Relaxed point defects in PbMg13In2Ag4Te20 (I-4)

Each is one defect in a periodic cell, named by the atoms that it adds and removes. Nearby atoms may have rearranged, and its site needn't be the most stable one. Unless it was free, the lattice is the bulk crystal's, which may come from another functional.

One Ag vacancy (Ag7In4Mg26Pb2Te40), relaxed in r2SCAN+rVV10:
79
Lattice="0 0 12.8848 14.4232 0 0 14.4232 14.4232 12.8848" pbc="T T T"
Pb 0.071 0.02 0.049
Te 2.425 0.831 1.477
In 7.183 0.068 3.183
Mg 11.532 1.499 3.195
Mg 15.902 2.857 3.225
Te 9.379 0.735 4.816
Te 13.714 2.146 4.81
Te 3.611 3.573 4.837
Te 7.982 4.941 4.792
Mg 0.011 0.006 6.449
Mg 13.012 4.302 6.441
Ag 17.278 5.738 6.397
Pb 7.187 7.187 6.446
Mg 4.326 1.45 6.451
Ag 8.7 2.85 6.501
Te 10.88 3.601 8.049
Te 2.157 0.741 8.063
Te 6.497 2.162 8.054
Te 15.171 5.02 8.077
Te 19.371 6.413 8.119
Te 9.453 7.969 8.084
Mg 11.48 1.411 9.623
Mg 15.995 2.901 9.749
Mg 10.102 5.691 9.657
In 14.432 7.209 9.672
Mg 18.738 8.715 9.659
Mg 23.05 10.145 9.726
Mg 5.744 4.227 9.786
Te 13.66 2.23 11.25
Te 15.205 12.192 11.243
Te 9.351 0.743 11.29
Te 7.943 5.053 11.295
Te 12.251 6.474 11.284
Te 16.601 7.932 11.298
Te 20.888 9.392 11.298
Te 10.817 10.78 11.283
Te 3.659 3.501 11.401
Mg 17.335 5.701 12.846
Mg 20.166 11.627 12.834
Ag 24.472 12.959 12.837
Mg 8.534 2.857 12.945
Mg 21.621 7.216 12.889
Mg 11.536 8.655 12.886
Ag 15.917 10.091 12.939
Ag 12.931 4.327 12.95
Te 6.27 2.095 14.398
Te 10.728 3.586 14.48
Te 15.156 5.025 14.485
Te 19.472 6.467 14.496
Te 9.363 7.953 14.495
Te 13.706 9.374 14.492
Te 18.083 10.853 14.497
Te 22.348 12.262 14.503
Te 26.61 13.649 14.512
Mg 10.153 5.782 16.044
Mg 18.694 8.644 16.028
Mg 17.319 13.017 16.036
Mg 5.72 4.25 16.078
In 14.435 7.193 16.101
Mg 23.129 10.12 16.126
Mg 13.006 11.494 16.173
Te 12.267 6.474 17.732
Te 16.591 7.948 17.732
Te 20.852 9.464 17.696
Te 25.237 10.861 17.728
Te 15.184 12.293 17.704
Te 19.465 13.697 17.722
Ag 11.565 8.685 19.281
Mg 15.874 10.128 19.33
Mg 24.504 12.991 19.326
Ag 20.148 11.572 19.388
Te 13.697 9.389 20.94
Te 22.352 12.267 20.947
Te 26.688 13.685 20.925
Te 17.983 10.832 20.963
Mg 17.438 13.039 22.549
Mg 12.927 11.537 22.577
In 21.565 14.404 22.603
Te 19.423 13.887 24.287
